Relaxed structures: amorphous Sb27Ge17Te50Se6

A learned potential made each cell by melting and quenching, and DFT then relaxed it at 0 K.

A cell of the glass, with its volume free (Ge17Sb26Se6Te49), relaxed in r2SCAN+rVV10:
98
Lattice="14.8601 0 0 0 14.8601 0 0 0 14.8601" pbc="T T T"
Te 9.563 0.765 0.075
Ge 1.918 1.168 0.062
Te 9.808 5.297 0.058
Sb 5.128 10.227 0.498
Te 14.142 5.912 0.764
Te 4.219 0.285 0.949
Te 13.883 11.567 0.892
Ge 1.824 6.576 1.312
Se 7.342 11.339 1.36
Ge 11.796 1.072 1.588
Sb 7.657 6.978 1.653
Te 2.969 12.75 1.81
Te 0.286 1.046 2.096
Ge 12.348 7.495 2.287
Se 5.204 8.083 2.525
Te 1.794 8.859 2.599
Ge 14.085 9.473 2.634
Te 2.629 4.532 2.716
Te 7.224 4.459 2.841
Te 7.056 0.501 3.023
Te 11.359 3.309 2.967
Sb 14.059 4.131 3.111
Te 10.801 11.898 3.074
Ge 11.035 14.453 3.463
Te 9.23 8.321 3.71
Sb 7.165 11.637 3.918
Sb 0.16 13.042 4.102
Sb 4.854 5.478 4.273
Sb 5.176 13.657 4.378
Te 13.102 6.349 4.647
Sb 9.121 0.771 4.886
Sb 6.245 9.034 4.867
Te 14.077 10.499 5.111
Te 12.966 -0.001 5.325
Sb 9.646 5.951 5.406
Te 4.657 2.81 5.453
Sb 10.491 11.24 5.79
Te 3.697 10.031 6.04
Ge 7.3 3.21 6.198
Te 1.999 13.65 6.185
Te 0.844 3.104 6.277
Ge 8.784 13.382 6.291
Te 7.162 5.931 6.772
Sb 0.786 7.229 6.809
Te 10.663 3.165 6.984
Te 6.224 13.734 6.981
Te 3.418 6.36 7.165
Ge 11.999 13.062 7.157
Te 11.081 7.463 7.401
Te 7.81 10.098 7.394
Ge 1.119 11.3 7.707
Sb 0.243 0.512 7.901
Ge 14.654 4.936 7.93
Sb 3.154 3.577 7.972
Sb 5.143 10.908 8.299
Se 6.835 2.329 8.441
Te 9.98 13.977 8.584
Sb 12.202 4.572 8.929
Te 13.872 12.656 8.941
Sb 8.69 7.807 8.952
Te 0.452 8.568 9.339
Sb 9.194 2.346 9.367
Te 2.36 0.748 9.661
Te 12.939 1.829 9.79
Te 4.995 8.552 10.043
Te 2.49 11.986 10.018
Te 1.074 4.705 10.216
Se 9.338 4.952 10.308
Ge 12.471 9.065 10.265
Ge 2.583 9.431 10.672
Te 9.84 9.795 10.69
Te 4.723 4.627 10.835
Te 6.759 0.6 11.381
Ge 0.415 2.253 11.421
Sb 7.181 5.728 11.607
Ge 6.609 10.51 11.659
Se 13.494 10.706 11.878
Te 12.609 6.869 11.968
Te 12.091 13.797 12.173
Sb 11.04 1.566 12.373
Sb 4.503 2.236 12.365
Se 8.565 12.401 12.548
Sb 9.923 7.498 12.804
Te 4.68 12.074 12.972
Te 1.074 14.246 13.145
Sb 8.117 3.601 13.32
Te 2.337 9.162 13.347
Te 6.751 8.628 13.584
Sb 6.741 13.888 13.733
Te 13.196 2.653 13.781
Te 1.941 3.501 13.847
Sb 13.498 9.111 13.887
Te 3.291 6.577 13.983
Sb 10.455 12.847 14.294
Ge 1.519 11.926 14.508
Te 5.678 3.333 14.741
Te 10.755 9.428 14.71
Ge 13.599 0.143 14.806

A cell of the glass, with its volume free (Ge17Sb28Se6Te51), relaxed in r2SCAN+rVV10:
102
Lattice="15.0822 0 0 0 15.0822 0 0 0 15.0822" pbc="T T T"
Te 7.476 10.953 0.021
Ge 12.421 6.841 0.08
Ge 3.919 2.98 0.283
Te 14.777 2.968 0.322
Ge 13.088 10.738 0.292
Te 6.545 3.21 0.372
Se 3.89 8.598 0.368
Te 3.635 12.021 0.648
Ge 4.72 6.488 0.964
Te 3.156 0.798 1.513
Sb 11.889 3.94 1.53
Te 2.693 4.958 1.471
Se 0.267 10.259 1.46
Se 14.488 6.625 1.581
Te 11.181 8.702 1.646
Ge 5.304 10.105 1.681
Sb 11.542 1.036 2.017
Te 8.789 0.445 2.057
Te 12.43 12.825 2.517
Te 9.315 4.749 2.627
Te 6.353 6.486 3.007
Sb 9.898 11.854 3.02
Sb 14.18 8.646 3.217
Te 6.177 13.278 3.206
Te 14.933 0.22 3.361
Ge 4.915 0.521 3.485
Ge 10.144 7.107 3.481
Sb 1.932 13.116 3.865
Sb 6.632 2.576 4.128
Te 1.827 7.802 4.108
Sb 8.184 8.791 4.242
Te 14.691 4.112 4.281
Sb 8.794 14.13 4.517
Te 4.21 10.431 4.767
Te 11.087 0.924 5.207
Ge 1.029 1.939 5.199
Se 11.812 6.848 5.202
Te 10.63 10.208 5.193
Sb 13.079 14.05 5.199
Sb 11.447 4.22 5.315
Ge 4.899 6.644 5.305
Te 4.482 3.871 5.503
Te 3.269 15.001 5.565
Te 0.313 11.703 5.677
Sb 1.52 5.564 5.819
Sb 5.333 12.633 6.182
Te 7.395 7.227 6.453
Te 7.355 1.232 6.556
Sb 2.24 9.811 6.705
Se 7.592 11.643 7.032
Te 14.505 0.929 7.252
Sb 13.337 3.605 7.491
Sb 9.478 4.359 7.548
Te 14.867 6.794 7.672
Ge 4.864 2.005 7.758
Te 13.003 9.714 7.766
Te 10.81 13.496 8.45
Sb 1.52 14.002 8.377
Sb 10.276 7.04 8.485
Te 4.035 7.277 8.481
Sb 10.463 10.662 8.494
Te 3.534 11.764 8.505
Sb 8.024 13.775 8.656
Te 2.192 3.538 8.862
Te 11.203 2.842 9.172
Sb 6.348 8.74 9.209
Te 6.187 3.739 9.407
Ge 14.844 4.94 9.678
Te 14.792 12.643 10.015
Te 4.834 15.04 10.149
Ge 13.248 8.935 10.31
Te 12.248 6.452 10.502
Te 8.166 6.925 10.455
Sb 0.922 8.847 10.469
Sb 3.789 5.159 10.556
Sb 2.126 0.857 10.752
Te 8.763 0.95 11.018
Te 7.709 12.053 11.029
Te 11.284 10.367 11.292
Ge 2.098 12.347 11.321
Te 13.973 1.229 11.563
Ge 5.014 11.744 11.559
Sb 6.119 1.892 11.758
Te 1.096 6.402 11.788
Te 5.389 9.003 12.028
Te 3.112 2.965 12.83
Te 1.76 10.18 12.838
Ge 8.465 14.075 12.799
Sb 13.75 3.763 12.947
Sb 8.165 9.096 12.861
Te 2.102 14.288 13.193
Te 13.766 12.34 13.295
Te 10.91 12.991 13.525
Se 13.414 8.726 13.746
Te 11.016 3.857 13.888
Sb 6.088 5.558 13.944
Ge 5.512 12.351 13.982
Sb 14.371 0.019 14.101
Te 11.221 0.682 14.173
Te 6.257 14.878 14.167
Te 8.404 6.92 14.721
Ge 0.586 8.254 14.847

A cell of the glass, with its volume free (Ge17Sb26Se6Te49), relaxed in r2SCAN+rVV10:
98
Lattice="14.8754 0 0 0 14.8754 0 0 0 14.8754" pbc="T T T"
Te 10.827 9.644 0.431
Se 4.884 12.001 0.398
Se 10.44 13.764 0.369
Te 10.872 3.083 0.483
Te 8.733 6.343 0.628
Sb 13.524 10.455 0.79
Se 2.836 8.742 0.931
Sb 9.343 0.81 1.554
Sb 6.719 7.924 1.72
Sb 4.248 4.182 1.828
Te 13.969 14.695 1.791
Te 14.852 3.911 1.929
Sb 11.193 7.226 1.854
Te 6.308 2.332 2.04
Te 14.268 8.185 2.301
Te 3.232 14.854 2.402
Sb 8.71 10.626 2.896
Te 1.466 11.448 2.919
Sb 12.99 2.091 3.202
Sb 4.335 12.372 3.323
Sb 8.301 4.142 3.542
Te 12.784 11.855 3.56
Ge 0.905 14.098 3.748
Sb 1.844 6.386 3.786
Te 6.438 6.237 3.983
Ge 10.274 12.548 4.146
Te 10.29 0.386 4.174
Sb 10.036 8.38 4.273
Te 6.673 14.099 4.333
Te 2.977 3.736 4.362
Ge 5.268 1.738 4.74
Te 10.992 5.061 4.821
Sb 12.736 9.328 4.862
Te 3.639 8.279 4.957
Te 6.873 10.097 5.086
Te 14.621 1.975 5.516
Sb 1.621 10.219 5.482
Se 0.069 6.278 5.657
Te 7.193 3.153 5.969
Te 3.453 12.361 6.22
Sb 6.579 12.448 6.619
Sb 12.771 0.217 6.722
Te 10.028 12.506 6.832
Ge 12.406 11.147 6.879
Te 14.522 12.762 6.948
Te 3.709 1.419 7.294
Ge 10.35 5.06 7.324
Sb 4.068 5.626 7.259
Sb 8.959 9.044 7.458
Ge 1.408 5.966 7.664
Te 8.065 6.33 7.81
Te 10.2 2.504 7.948
Te 12.289 6.237 8.644
Te 0.494 3.725 8.762
Se 0.803 7.799 9.078
Sb 3.813 3.497 9.219
Te 4.759 7.461 9.273
Ge 10.809 8.293 9.331
Te 13.409 0.418 9.439
Te 12.734 10.205 9.375
Te 7.254 10.251 9.393
Sb 3.945 14.021 9.387
Te 6.774 14.654 9.57
Te 6.684 3.286 9.853
Sb 11.187 12.456 10.219
Sb 11.737 2.678 10.352
Te 1.242 11.719 10.407
Ge 2.605 8.136 10.769
Sb 7.234 5.809 10.979
Ge 9.226 10.759 11.065
Sb 14.673 5.152 11.188
Te 2.612 0.812 11.262
Te 4.642 11.942 11.402
Te 9.919 4.845 11.648
Se 10.259 0.914 11.774
Te 10.08 8.414 11.837
Sb 0.287 14.028 11.76
Ge 6.641 13.481 11.911
Te 2.328 5.868 12.317
Sb 4.814 2.565 12.701
Te 14.411 2.651 12.655
Te 12.479 12.48 12.701
Te 5.56 8.768 12.888
Ge 1.747 10.819 12.856
Te 14.629 9.095 13.123
Ge 9.01 2.782 13.163
Te 8.305 11.924 13.16
Te 6.489 4.704 13.627
Ge 11.885 0.18 13.676
Te 6.48 0.441 13.802
Te 12.858 6.242 13.808
Ge 3.792 10.163 14.16
Te 1.058 12.893 14.372
Ge 3.609 14.143 14.565
Ge 13.358 3.892 14.695
Ge 0.614 7.048 14.701
Te 2.778 2.673 14.764
Sb 4.612 6.842 14.824

A cell of the glass, with its volume free (Ge17Sb28Se6Te51), relaxed in r2SCAN+rVV10:
102
Lattice="15.1411 0 0 0 15.1411 0 0 0 15.1411" pbc="T T T"
Te 13.533 9.893 0.008
Te 10.193 12.613 0.033
Te 5.443 13.658 0.023
Te 8.137 1.313 0.341
Te 1.938 11.79 0.307
Sb 1.874 3.21 0.553
Sb 10.721 0.308 0.809
Se 13.689 13.87 0.783
Ge 12.379 11.942 1.244
Se 0.065 1.474 1.34
Te 15.12 5.153 1.446
Sb 0.679 9.652 1.68
Te 5.014 7.339 1.818
Sb 11.187 8.275 1.789
Sb 4.409 11.699 1.805
Sb 8.854 4.62 2.214
Sb 0.519 13.769 2.518
Se 11.931 2.868 2.567
Te 4.853 3.114 2.576
Ge 6.286 5.268 2.809
Te 7.414 11.28 2.883
Ge 14.367 3.005 3.157
Te 3.886 14.441 3.219
Te 13.509 7.58 3.313
Te 9.859 13.91 3.521
Te 9.34 7.029 3.607
Ge 12.214 11.903 3.834
Sb 6.512 0.295 3.883
Te 14.98 11.234 3.907
Te 2.32 6.074 4.305
Sb 6.217 9.212 4.413
Te 8.593 2.992 4.583
Ge 11.135 2.38 4.755
Te 14.453 15.11 4.834
Te 10.568 10.094 4.896
Te 1.966 1.936 5.004
Ge 4.232 3.646 5.187
Te 3.787 10.605 5.182
Sb 7.709 13.046 5.191
Te 6.329 5.673 5.446
Ge 10.945 0.013 5.595
Sb 15.055 5.409 5.732
Sb 12.026 7.81 5.731
Sb 12.762 13.276 6.128
Sb 3.391 14.908 6.346
Te 5.684 1.507 6.369
Sb 3.976 7.063 6.438
Te 12.009 3.994 6.589
Te 7.228 9.628 7.043
Te 8.985 0.109 7.307
Sb 0.972 3.223 7.328
Sb 0.93 7.616 7.404
Te 13.813 9.323 7.443
Ge 5.008 10.87 7.489
Sb 13.593 1.77 7.629
Te 9.228 6.67 7.557
Te 1.014 12.588 7.667
Te 3.771 4.799 8.175
Te 5.811 13.254 8.284
Ge 0.365 14.876 8.825
Te 10.491 11.728 8.923
Se 2.694 0.736 8.978
Sb 7.72 4.964 9.266
Te 3.645 9.763 9.409
Sb 10.782 14.493 9.537
Te 12.447 6.328 9.562
Te 10.159 2.719 9.65
Te 5.402 6.588 9.707
Se 1.17 6.646 9.808
Ge 2.467 12.018 9.758
Sb 9.925 8.193 9.937
Te 14.153 2.55 10.366
Sb 4.106 14.089 10.373
Te 7.345 9.616 10.557
Sb 12.656 11.148 10.678
Se 6.404 2.444 10.819
Sb 14.379 7.921 10.956
Sb 11.994 4.133 11.343
Ge 0.034 14.094 11.278
Te 8.685 14.387 11.373
Te 9.023 6.058 11.645
Ge 8.641 1.883 11.719
Te 2.994 4.13 11.742
Te 0.971 11.678 11.825
Te 12.662 13.653 12.063
Ge 6.481 7.387 12.412
Te 11.267 9.433 12.556
Sb 8.672 10.903 12.723
Te 1.57 0.175 13.05
Sb 5.033 2.684 13.012
Sb 0.794 2.902 13.001
Te 5.625 11.943 12.954
Te 15.135 6.886 13.441
Te 3.784 8.252 13.366
Te 11.753 1.698 13.718
Ge 9.405 3.081 13.853
Te 6.294 4.958 14.17
Ge 13.44 4.936 14.344
Te 7.844 8.831 14.556
Ge 5.325 9.915 14.785
Ge 3.83 5.97 14.905
Te 11.128 6.197 15.005

A cell of the glass, with its volume free (Ge17Sb26Se6Te49), relaxed in r2SCAN+rVV10:
98
Lattice="14.8628 0 0 0 14.8628 0 0 0 14.8628" pbc="T T T"
Te 8.774 6.037 0.121
Ge 0.117 12.884 0.075
Sb 2.094 10.002 0.179
Te 8.336 0.037 0.372
Te 4.348 1.325 0.426
Ge 8.809 12.332 0.556
Te 5.044 12.45 0.58
Sb 14.663 6.681 0.654
Te 4.643 5.785 0.876
Sb 11.83 3.693 1.172
Te 14.245 9.855 1.177
Sb 11.674 0.787 1.288
Ge 6.027 3.455 1.294
Te 14.431 0.293 1.581
Se 11.005 12.186 1.574
Sb 6.951 10.642 1.667
Te 9.577 8.716 2.22
Sb 1.277 3.125 2.389
Te 9.038 3.503 2.433
Te 3.586 9.066 2.383
Te 2.177 12.894 2.513
Te 1.773 5.878 3.191
Te 12.545 7.252 3.446
Ge 10.172 10.906 3.463
Se 4.857 3.23 3.634
Sb 6.267 1.067 3.689
Sb 14.427 12.309 3.724
Ge 10.031 6.322 4.037
Ge 2.408 0.343 4.07
Te 11.295 0.277 4.108
Te 13.851 3.13 4.076
Te 8.054 12.453 4.169
Ge 2.983 10.938 4.277
Ge 14.339 5.677 4.541
Ge 9.829 2.36 4.61
Se 0.618 10.108 4.72
Te 5.804 7.175 4.796
Te 11.911 11.047 5.437
Te 4.634 14.421 5.444
Sb 6.876 4.638 5.557
Se 7.9 1.563 5.824
Sb 6.01 11.223 5.785
Te 0.371 14.147 5.82
Te 11.012 4.288 6.04
Te 9.731 8.025 6.245
Ge 7.193 8.795 6.299
Sb 2.689 5.733 6.407
Te 2.815 2.802 6.582
Sb 10.347 13.185 6.709
Te 3.235 8.979 7
Te 14.821 6.071 7.084
Sb 2.335 12.523 7.123
Sb 8.891 5.52 7.632
Te 12.957 1.607 7.681
Sb 5.319 3.43 7.797
Sb 0.757 10.198 7.853
Ge 6.672 12.254 8.249
Ge 9.016 0.473 8.424
Sb 12.692 13.783 8.512
Te 9.151 11.466 8.658
Te 6.948 8.034 8.789
Te 3.771 5.488 9.03
Te 2.358 14.542 9.176
Te 6.571 14.683 9.172
Sb 1.111 2.472 9.457
Te 8.887 2.941 9.453
Sb 4.3 8.64 9.621
Te 11.94 6.064 9.725
Sb 10.352 8.43 9.809
Te 12.479 10.301 9.825
Te 4.863 11.483 9.983
Sb 11.744 2.443 10.17
Te 10.798 14.604 10.521
Te 1.512 10.374 10.733
Te 3.594 2.242 11.01
Te 0.983 5.26 11.127
Sb 0.188 13.516 11.068
Ge 13.766 6.724 11.454
Ge 14.145 9.209 11.57
Te 14.334 1.395 11.671
Te 5.901 6.252 11.759
Ge 7.499 9.676 11.923
Se 9.661 8.455 12.302
Sb 8.9 4.658 12.465
Te 8.564 12.085 12.762
Ge 4.56 4.234 13.105
Te 2.228 13.599 13.128
Te 6.88 2.8 13.178
Te 12.886 12.896 13.221
Sb 2.184 1.594 13.411
Te 10.898 2.831 13.436
Sb 6.365 13.964 13.467
Te 1.79 7.552 13.62
Te 12.404 6.737 13.739
Sb 12.611 9.998 13.681
Ge 6.464 6.887 14.211
Se 6.266 9.268 14.168
Te 14.795 3.874 14.807

A cell of the glass, with its volume free (Ge17Sb28Se6Te51), relaxed in r2SCAN+rVV10:
102
Lattice="15.0637 0 0 0 15.0637 0 0 0 15.0637" pbc="T T T"
Te 11.086 6.113 0.293
Te 7.253 6.425 0.445
Ge 6.513 12.562 0.612
Sb 2.065 2.431 0.809
Te 12.995 2.987 0.755
Ge 5.919 10.096 0.924
Sb 5.584 4.222 0.961
Sb 12.798 11.774 1.275
Te 8.943 13.358 1.346
Sb 13.099 0.236 1.448
Sb 2.802 7.018 1.611
Sb 1.055 9.832 1.563
Te 9.447 9.173 1.883
Se 0.635 5.801 2.336
Te 13.265 9.146 2.261
Te 5.138 14.053 2.439
Te 1.215 12.471 2.62
Se 7.406 1.97 2.831
Sb 6.841 7.74 2.92
Ge 9.046 11.399 3.121
Te 0.261 0.606 3.177
Te 3.631 2.202 3.233
Sb 9.869 2.83 3.228
Te 4.661 5.773 3.355
Te 11.217 0.364 3.59
Sb 4.393 11.464 3.572
Te 2.319 8.86 4.004
Sb 14.306 3.15 4.054
Te 12.351 5.849 4.104
Ge 14.918 7.332 4.24
Sb 7.488 14.576 4.2
Te 8.388 5.936 4.521
Sb 11.139 8.826 4.749
Te 11.094 11.761 4.68
Sb 1.967 3.963 4.845
Te 7.034 11.404 4.902
Sb 6.604 3.305 5.327
Sb 0.714 11.539 5.283
Te 5.57 0.575 6.095
Te 9.28 2.626 6.064
Te 3.371 12.342 6.087
Sb 14.301 13.977 6.193
Te 5.356 8.075 6.272
Te 13.348 9.036 6.601
Te 13.336 2.816 6.717
Te 0.776 6.166 6.7
Se 2.229 2.369 6.915
Sb 12.878 5.786 6.866
Te 9.416 13.938 6.926
Ge 7.698 6.772 7.062
Ge 3.929 5.873 7.162
Te 9.383 8.995 7.23
Sb 1.497 14.455 7.939
Te 6.024 4.323 8.227
Ge 8.139 11.846 8.191
Sb 7.491 0.427 8.258
Ge 0.532 3.484 8.32
Te 1.339 10.107 8.325
Te 13.001 12.695 8.389
Te 10.297 5.127 8.465
Sb 4.494 9.669 8.72
Te 5.858 13.273 9.035
Ge 4.601 2.257 9.445
Te 12.704 9.085 9.418
Te 14.805 0.958 9.612
Sb 0.685 7.631 9.628
Sb 10.262 7.665 9.629
Te 3.561 7.067 9.661
Sb 0.378 12.42 9.783
Ge 8.548 3.21 9.986
Te 6.837 8.847 10.207
Te 10.63 1.436 10.345
Te 9.494 12.04 10.625
Te 2.836 3.739 10.9
Se 3.272 14.794 10.898
Se 3.709 11.176 11.132
Ge 1.659 1.446 11.316
Te 6.522 1.734 11.45
Sb 6.622 11.641 11.609
Te 8.67 5.148 12.021
Ge 14.278 10.541 12.115
Sb 9.485 14.611 12.074
Te 14.038 5.312 12.326
Ge 5.716 7.73 12.474
Te 1.064 8.469 12.507
Ge 3.634 9.344 12.641
Te 12.097 9.013 12.822
Sb 12.752 2.925 12.915
Te 11.939 13.629 13.134
Sb 3.029 14.092 13.438
Te 0.535 0.639 13.538
Ge 6.999 3.463 13.456
Se 6.203 13.645 13.56
Ge 10.52 4.177 13.682
Te 7.278 9.6 13.712
Sb 10.759 11.284 14.308
Ge 13.463 7.022 14.433
Te 14.893 11.839 14.416
Te 9.113 2.185 14.649
Te 3.198 4.889 14.579
Te 4.319 1.185 14.655
Te 3.562 10.744 14.915
